Relaxed surfaces of Fe2O3 (C2/m)

Miller indices refer to the conventional cell with roughly a = 12.5 Å, b = 3.1 Å, c = 12.0 Å, beta = 118.8°. A slab's termination, or an adsorbate's site, needn't be the most stable one. Unless it was free, the lattice is the bulk crystal's, which may come from another functional.

A (20-1) slab (12 Fe and 18 O atoms), relaxed in r2SCAN with the first 12 atoms held:
30
Lattice="3.072 0 0 -1.536 10.5306 0 0 0 27.5607" pbc="T T F"
Fe 0 1.597 11.348
Fe 0 6.381 11.523
O 1.536 4.978 11.735
O 1.536 2.027 12.401
Fe 1.536 3.726 13.129
O 0 6.85 13.384
O 0 3.982 14.177
Fe 1.536 7.107 14.432
O 1.536 8.805 15.16
O 1.536 5.854 15.825
Fe 0 4.451 16.038
Fe 0 9.235 16.213
O 1.536 6.447 7.155
Fe 0 6.76 8.044
O 0 8.456 8.871
O 0 5.477 9.506
Fe 1.536 4.209 9.874
Fe 1.536 8.92 9.891
O 0 2.992 10.098
O 1.536 10.516 10.653
O 1.536 7.489 11.082
O 1.536 3.343 16.478
O 1.536 0.316 16.908
O 0 7.84 17.462
Fe 1.536 1.913 17.67
Fe 1.536 6.623 17.687
O 0 5.356 18.055
O 0 2.376 18.69
Fe 0 4.072 19.517
O 1.536 4.386 20.406

A (001) slab (24 Fe and 36 O atoms), relaxed in r2SCAN:
60
Lattice="6.1439 0 0 0 12.6419 0 0 0 24.6586" pbc="T T F"
O 6.134 6.217 7.555
O 4.597 12.508 7.575
Fe 1.349 5.525 8.585
Fe 4.78 5.55 8.609
Fe 3.249 11.833 8.626
Fe 5.958 11.851 8.627
O 3.071 4.634 8.834
O 1.528 10.943 8.839
O 6.131 4.303 9.189
O 4.608 10.617 9.249
O 3.077 0.261 10.119
O 6.134 0.306 10.099
O 1.513 6.588 10.078
O 4.619 6.628 10.107
Fe 3.071 3.732 10.522
Fe 1.532 10.052 10.523
Fe 6.143 3.529 10.813
O 1.613 2.575 10.853
O 4.527 2.584 10.875
O 0.075 8.909 10.894
O 2.985 8.892 10.878
Fe 4.598 9.855 10.887
Fe 1.549 0.69 11.247
Fe 3.049 6.996 11.219
Fe 4.59 0.71 11.267
Fe 0.007 7.028 11.262
O 3.078 4.987 11.934
O 6.136 4.93 12.043
O 1.527 11.275 11.964
O 4.61 11.323 12.041
O 0.008 0.889 12.615
O 1.534 7.137 12.618
O 3.066 0.831 12.725
O 4.617 7.185 12.695
Fe 1.554 5.109 13.391
Fe 4.595 5.129 13.411
Fe 6.137 11.432 13.396
Fe 3.095 11.464 13.44
Fe 0.001 2.29 13.845
O 1.617 3.234 13.783
O 4.531 3.244 13.805
Fe 1.546 8.605 13.771
O 3.159 9.568 13.781
O 6.068 9.551 13.764
Fe 3.073 2.086 14.136
Fe 4.612 8.408 14.136
O 3.067 5.557 14.539
O 0.01 5.512 14.56
O 1.525 11.832 14.552
O 4.631 11.872 14.58
O 1.535 7.843 15.41
O 0.013 1.515 15.469
O 3.073 1.185 15.825
O 4.616 7.517 15.82
Fe 1.363 0.268 16.049
Fe 0.186 6.61 16.032
Fe 2.895 6.627 16.033
Fe 4.795 0.294 16.074
O 1.547 5.953 17.083
O 0.01 12.243 17.103

A (20-3) slab (24 Fe and 36 O atoms), relaxed in r2SCAN:
60
Lattice="3.072 0 0 1.536 16.8351 0 0 0 28.767" pbc="T T F"
O 1.334 5.406 7.212
O 3.111 3.114 7.593
O 1.751 0.441 7.677
Fe 2.968 4.949 8.093
Fe 1.573 2.294 8.397
Fe 1.756 16.567 8.498
O 1.298 9.378 8.823
O 2.336 12.214 8.873
Fe 3.75 13.501 8.909
O 2.075 14.811 8.89
O 2.937 6.647 9.074
Fe 2.814 10.465 9.232
O 1.676 4.158 9.437
Fe 1.395 7.631 9.527
O 0.217 1.362 9.665
O 2.957 10.26 11.045
Fe 1.59 4.341 11.265
O 1.459 7.785 11.421
Fe 3.176 1.525 11.543
O 3.114 5.274 11.817
O 1.638 2.599 11.911
Fe 1.433 9.803 12.17
O 4.6 16.783 12.306
Fe 3.043 6.996 12.618
O 3.03 14.139 12.676
O 1.454 11.525 13.026
Fe 1.495 15.206 13.08
O 2.997 9.058 13.352
Fe 2.992 12.485 13.503
O 1.507 6.623 13.793
O 1.507 15.159 14.915
Fe 2.992 9.297 15.205
O 2.997 12.724 15.356
Fe 1.495 6.576 15.628
O 1.454 10.256 15.682
O 3.03 7.643 16.033
Fe 3.043 14.786 16.09
O 1.528 4.999 16.404
Fe 1.433 11.978 16.538
O 3.173 2.348 16.797
O 3.114 16.508 16.891
Fe 1.64 3.422 17.166
O 1.459 13.997 17.288
Fe 3.126 0.606 17.442
O 2.957 11.522 17.664
O 1.751 3.584 19.044
Fe 1.394 14.151 19.182
O 0.14 0.789 19.271
Fe 2.814 11.316 19.477
O 2.937 15.135 19.635
O 2.074 6.971 19.819
Fe 3.75 8.28 19.799
O 2.336 9.567 19.836
O 1.298 12.404 19.886
Fe 1.755 5.215 20.21
Fe 3.109 2.653 20.311
Fe 2.968 16.833 20.614
O 3.286 4.505 21.032
O 1.575 1.831 21.114
O 4.404 16.376 21.495

A (10-1) slab (24 Fe and 36 O atoms, net moment 0.4 μB), relaxed in r2SCAN with the first 26 atoms held:
60
Lattice="3.072 0 0 0 25.0761 0 0 0 26.8752" pbc="T T F"
O 0 2.38 11.53
O 0 14.918 11.53
O 1.536 4.861 11.891
O 1.536 17.399 11.891
O 0 7.308 12.373
O 0 19.846 12.373
O 1.536 9.891 12.923
O 1.536 22.429 12.923
Fe 1.536 8.058 13.149
Fe 1.536 20.596 13.149
Fe 0 1.745 13.259
Fe 0 14.283 13.259
O 0 0 13.438
O 0 12.538 13.438
Fe 0 10.793 13.616
Fe 0 23.331 13.616
Fe 1.536 4.48 13.726
Fe 1.536 17.018 13.726
O 1.536 2.647 13.952
O 1.536 15.185 13.952
O 0 5.23 14.502
O 0 17.768 14.502
O 1.536 7.677 14.984
O 1.536 20.215 14.984
O 0 10.158 15.345
O 0 22.696 15.345
O 1.387 4.252 7.146
Fe 2.922 4.886 7.841
O 2.856 6.804 7.772
Fe 1.301 7.662 8.503
O 0.76 9.388 8.89
O 1.648 14.406 9.346
Fe 2.168 10.55 9.43
O 3.016 4.239 9.706
O 0.059 17.04 9.824
O 0.473 11.766 9.925
Fe 0.124 13.552 10.011
O 1.463 6.748 10.106
O 1.719 19.29 10.205
Fe 1.604 16.039 10.428
Fe 1.511 3.298 10.666
Fe 0.069 18.599 10.907
Fe 3.008 5.985 10.988
Fe 0.063 6.553 15.888
Fe 3.003 19.016 15.969
Fe 1.561 9.24 16.209
Fe 1.468 21.575 16.447
O 1.353 18.324 16.67
O 1.609 5.79 16.769
Fe 2.948 24.062 16.864
O 2.599 0.772 16.951
O 3.013 20.574 17.051
O 0.056 8.299 17.17
Fe 0.904 1.988 17.445
O 1.424 23.208 17.529
O 2.312 3.15 17.985
Fe 1.771 4.877 18.373
Fe 0.15 7.652 19.034
O 0.216 5.734 19.103
O 1.685 8.286 19.729
